Relaxed structures: R-3m KLaS2(10-14) on I-42d CuInSe2(110)

4 cells of KLaS2(10-14) on 3 of CuInSe2(110), with [1-210] along [1-10]; the film is strained by −0.8% and −4.2% in the plane and +1.3% along its normal. The learned potential PET-MAD placed the film on the substrate, for up to three pairs of terminations. DFT then relaxed up to 6 Å on each side of the interface, with the rest of the substrate held and the rest of the film rigid, and the same atoms of each slab alone.

The interface (33 Cu, 33 In, 24 K, 24 La, 48 S and 66 Se atoms), relaxed in r2SCAN+rVV10:
228
Lattice="4.7131 6.689 0 -16.5965 6.689 0 0 0 53.76" pbc="T T F"
Se -14.044 7.616 7.239
Se -6.941 7.616 7.239
Se 0.162 7.616 7.239
Se -9.491 4.078 7.405
Se -2.388 4.078 7.405
Se -11.881 10.767 7.405
Cu -4.436 3.074 8.127
In -16.115 6.515 8.11
In -9.012 6.515 8.11
In -1.908 6.515 8.11
Cu -13.929 9.763 8.127
Cu -6.826 9.763 8.127
Cu -13.288 6.815 9.347
Cu -6.184 6.815 9.347
Cu 0.919 6.815 9.347
Se -5.91 4.343 9.451
Se 1.193 4.343 9.451
Se -8.3 11.032 9.451
In -1.187 3.265 9.552
In -10.681 9.954 9.552
In -3.577 9.954 9.552
Se -1.371 0.689 9.683
Se -10.864 7.378 9.683
Se -3.761 7.378 9.683
Se -14.312 7.451 11.451
Se -7.209 7.451 11.451
Se -0.105 7.451 11.451
In -4.744 3.377 11.575
In 2.359 3.377 11.575
Cu -9.502 6.684 11.558
Cu -2.399 6.684 11.558
Cu 4.705 6.684 11.558
In -7.134 10.066 11.575
Se -9.405 4.273 11.709
Se -2.302 4.273 11.709
Se -11.795 10.962 11.709
Se -1.115 0.937 13.499
Se -10.609 7.626 13.499
Se -3.506 7.626 13.499
Cu -8.298 3.344 13.623
Cu -1.195 3.345 13.623
In -13.045 6.689 13.623
In -5.942 6.689 13.623
In 1.161 6.689 13.623
Cu -10.688 10.034 13.623
Se -6.005 4.08 13.746
Se 1.099 4.08 13.746
Se -8.395 10.769 13.746
Se -9.556 4.08 15.545
Se -2.453 4.08 15.545
Se -11.946 10.769 15.545
In 0 0 15.668
Cu -4.747 3.345 15.668
Cu 2.357 3.344 15.668
In -9.493 6.689 15.668
In -2.39 6.689 15.668
Cu -7.137 10.034 15.668
Se -14.16 7.626 15.792
Se -7.057 7.626 15.792
Se 0.046 7.626 15.792
Se -5.862 4.282 17.591
Se 1.241 4.282 17.591
Se -8.252 10.971 17.591
In -8.298 3.344 17.714
In -1.195 3.345 17.714
Cu -13.045 6.689 17.714
Cu -5.942 6.689 17.714
Cu 1.161 6.689 17.714
In -10.688 10.034 17.714
Se -1.258 0.735 17.838
Se -10.751 7.424 17.838
Se -3.648 7.424 17.838
Se -14.303 7.424 19.636
Se -7.2 7.424 19.636
Se -0.096 7.424 19.636
Cu 0 0 19.76
In -4.747 3.345 19.76
In 2.357 3.344 19.76
Cu -9.493 6.689 19.76
Cu -2.39 6.689 19.76
In -7.137 10.034 19.76
Se -9.414 4.282 19.883
Se -2.311 4.282 19.883
Se -11.804 10.971 19.883
Se -1.115 0.937 21.682
Se -10.609 7.626 21.682
Se -3.506 7.626 21.682
Cu -8.298 3.344 21.805
Cu -1.195 3.345 21.805
In -13.045 6.689 21.805
In -5.942 6.689 21.805
In 1.161 6.689 21.805
Cu -10.688 10.034 21.805
Se -6.005 4.08 21.929
Se 1.099 4.08 21.929
Se -8.395 10.769 21.929
Se -2.578 4.154 23.639
Se -11.937 10.74 23.686
Se -9.501 4.051 23.779
In -9.466 6.671 23.842
Cu -14.196 9.994 23.781
Cu -7.075 9.958 23.811
In -11.844 13.327 23.778
Se -14.159 7.621 23.948
Se -0.067 7.728 23.885
Cu -4.882 3.472 24.042
In -2.502 6.76 23.956
Se -7.009 7.558 24.053
In -1.161 3.308 25.61
Se 1.21 4.333 25.57
Cu 1.093 6.711 25.645
Se -8.243 11.028 25.653
Se -1.33 0.739 25.832
In -10.62 10.028 25.825
Cu -13.144 6.718 25.951
Se -10.825 7.438 25.956
In -3.571 10.002 25.993
Se -5.824 4.275 26.139
Cu -5.937 6.752 26.125
Se -3.612 7.417 26.235
Cu -11.599 13.249 27.263
Cu -9.219 6.592 27.441
In -14.118 9.804 27.432
Se 0.333 7.124 27.848
Se -2.1 4.104 27.879
Se -14.269 7.355 27.937
In -7.282 10.132 27.884
Se -11.885 11.002 27.88
In -4.45 2.976 28.086
Se -9.519 4.343 28.092
Se -7.209 7.555 28.069
Cu -1.568 6.201 28.825
S -8.593 11.082 29.834
K -5.044 6.168 30.42
S -4.369 3.093 30.641
K -2.737 9.361 30.766
La -1.435 3.527 30.902
La 0.903 6.866 30.877
S -11.219 7.927 30.917
La -8.458 8.389 30.906
S 1.372 4.045 31.023
La -10.761 5.177 30.976
S -1.925 6.346 31
K -14.363 7.631 31.019
K -11.982 10.98 30.998
S -1.011 0.719 31.132
S -7.997 5.637 31.26
S -5.71 9.051 31.268
S -1.376 3.484 33.792
S 0.975 6.822 33.798
S -8.488 8.512 33.827
S -10.869 5.146 33.852
La -0.94 0.665 34.022
K -4.516 3.197 33.986
La 1.437 4.004 34.008
La -8.02 5.67 34.08
K -2.143 6.518 34.086
K -11.564 8.165 34.054
La -5.666 8.998 34.057
S -14.71 7.863 34.217
S -12.346 11.216 34.211
K -9.218 11.502 34.167
S -5.223 6.184 34.269
S -2.859 9.538 34.255
S -0.866 0.616 36.97
S 1.49 3.961 36.97
S -7.986 5.633 36.97
S -5.63 8.977 36.97
K -1.613 3.648 37.146
K -11.089 5.32 37.146
La -5.174 6.157 37.147
K 0.744 6.993 37.146
La -14.651 7.829 37.147
K -8.733 8.665 37.146
La -2.818 9.501 37.147
La -12.294 11.174 37.147
S -4.716 3.338 37.326
S -2.359 6.682 37.326
S -11.836 8.354 37.326
S -9.479 11.699 37.326
S -5.122 6.117 40.071
S -14.598 7.79 40.071
S -2.765 9.462 40.071
S -12.242 11.134 40.071
K -1.105 0.788 40.248
La -4.667 3.297 40.248
K 1.251 4.132 40.248
K -8.225 5.805 40.248
La -2.31 6.641 40.248
La -11.787 8.313 40.248
K -5.869 9.149 40.248
La -9.43 11.658 40.248
S -1.852 3.822 40.427
S -11.328 5.494 40.427
S 0.505 7.166 40.427
S -8.972 8.839 40.427
S -4.609 3.261 43.166
S -2.252 6.605 43.166
S -11.729 8.277 43.166
S -9.373 11.622 43.166
La -1.812 3.792 43.35
La -11.289 5.465 43.35
K -5.347 6.282 43.333
La 0.544 7.137 43.35
K -14.824 7.955 43.333
La -8.932 8.809 43.35
K -2.991 9.627 43.333
K -12.467 11.299 43.333
S -1.334 0.955 43.463
S 1.023 4.299 43.463
S -8.454 5.971 43.463
S -6.097 9.316 43.463
S -1.695 3.715 46.228
S -11.172 5.387 46.228
S 0.661 7.059 46.228
S -8.815 8.731 46.228
La -1.21 0.869 46.282
La 1.147 4.213 46.282
La -8.33 5.886 46.282
La -5.973 9.23 46.282
K -4.858 3.44 46.469
S -5.631 6.487 46.544
K -2.501 6.784 46.469
S -15.107 8.159 46.544
K -11.978 8.456 46.469
S -3.274 9.831 46.544
S -12.751 11.504 46.544
K -9.621 11.801 46.469

The strained slab of R-3m KLaS2(10-14) alone (24 K, 24 La and 48 S atoms), relaxed in r2SCAN+rVV10:
96
Lattice="4.7131 6.689 0 -16.5965 6.689 0 0 0 28.8" pbc="T T F"
S -4.24 2.992 6.538
S -1.883 6.336 6.539
S -11.36 8.009 6.538
S -9.004 11.354 6.54
K -5.013 6.039 6.582
K -14.489 7.711 6.592
K -2.655 9.384 6.59
K -12.133 11.056 6.577
S -1.051 0.744 6.841
La -1.53 3.585 6.808
S 1.306 4.089 6.841
La -11.007 5.258 6.808
S -8.171 5.762 6.841
La 0.826 6.93 6.808
La -8.651 8.602 6.809
S -5.814 9.106 6.841
S -1.391 3.485 9.62
S -10.868 5.158 9.62
S 0.965 6.83 9.62
S -8.511 8.502 9.621
La -0.916 0.647 9.739
La 1.441 3.992 9.739
La -8.036 5.665 9.739
La -5.679 9.009 9.739
K -4.506 3.178 9.767
K -2.15 6.521 9.767
K -11.626 8.194 9.767
K -9.27 11.537 9.769
S -5.244 6.2 9.922
S -14.721 7.872 9.923
S -2.887 9.544 9.922
S -12.364 11.216 9.922
S -0.881 0.618 12.667
S 1.476 3.963 12.667
S -8.001 5.635 12.667
S -5.644 8.98 12.667
K -1.628 3.65 12.844
K -11.104 5.322 12.844
La -5.189 6.159 12.845
K 0.729 6.995 12.844
La -14.666 7.831 12.845
K -8.748 8.667 12.844
La -2.833 9.504 12.845
La -12.309 11.176 12.845
S -4.731 3.34 13.024
S -2.374 6.684 13.024
S -11.851 8.357 13.024
S -9.494 11.701 13.024
S -5.137 6.119 15.769
S -14.613 7.792 15.769
S -2.78 9.464 15.769
S -12.257 11.136 15.769
K -1.12 0.79 15.945
La -4.681 3.299 15.946
K 1.237 4.135 15.945
K -8.24 5.807 15.945
La -2.325 6.643 15.946
La -11.801 8.316 15.946
K -5.883 9.151 15.945
La -9.445 11.66 15.946
S -1.867 3.824 16.125
S -11.343 5.497 16.125
S 0.49 7.169 16.125
S -8.986 8.841 16.125
S -4.624 3.263 18.864
S -2.267 6.607 18.864
S -11.744 8.28 18.864
S -9.387 11.624 18.864
La -1.827 3.795 19.047
La -11.304 5.467 19.047
K -5.362 6.285 19.031
La 0.53 7.139 19.047
K -14.838 7.957 19.031
La -8.947 8.811 19.047
K -3.005 9.629 19.031
K -12.482 11.301 19.031
S -1.349 0.957 19.161
S 1.008 4.301 19.161
S -8.469 5.973 19.161
S -6.112 9.318 19.161
S -1.71 3.717 21.926
S -11.187 5.389 21.926
S 0.647 7.061 21.926
S -8.83 8.733 21.926
La -1.225 0.871 21.98
La 1.132 4.216 21.98
La -8.345 5.888 21.98
La -5.988 9.232 21.98
K -4.872 3.442 22.167
S -5.646 6.489 22.242
K -2.516 6.786 22.167
S -15.122 8.161 22.242
K -11.993 8.459 22.167
S -3.289 9.834 22.242
S -12.766 11.506 22.242
K -9.636 11.803 22.167
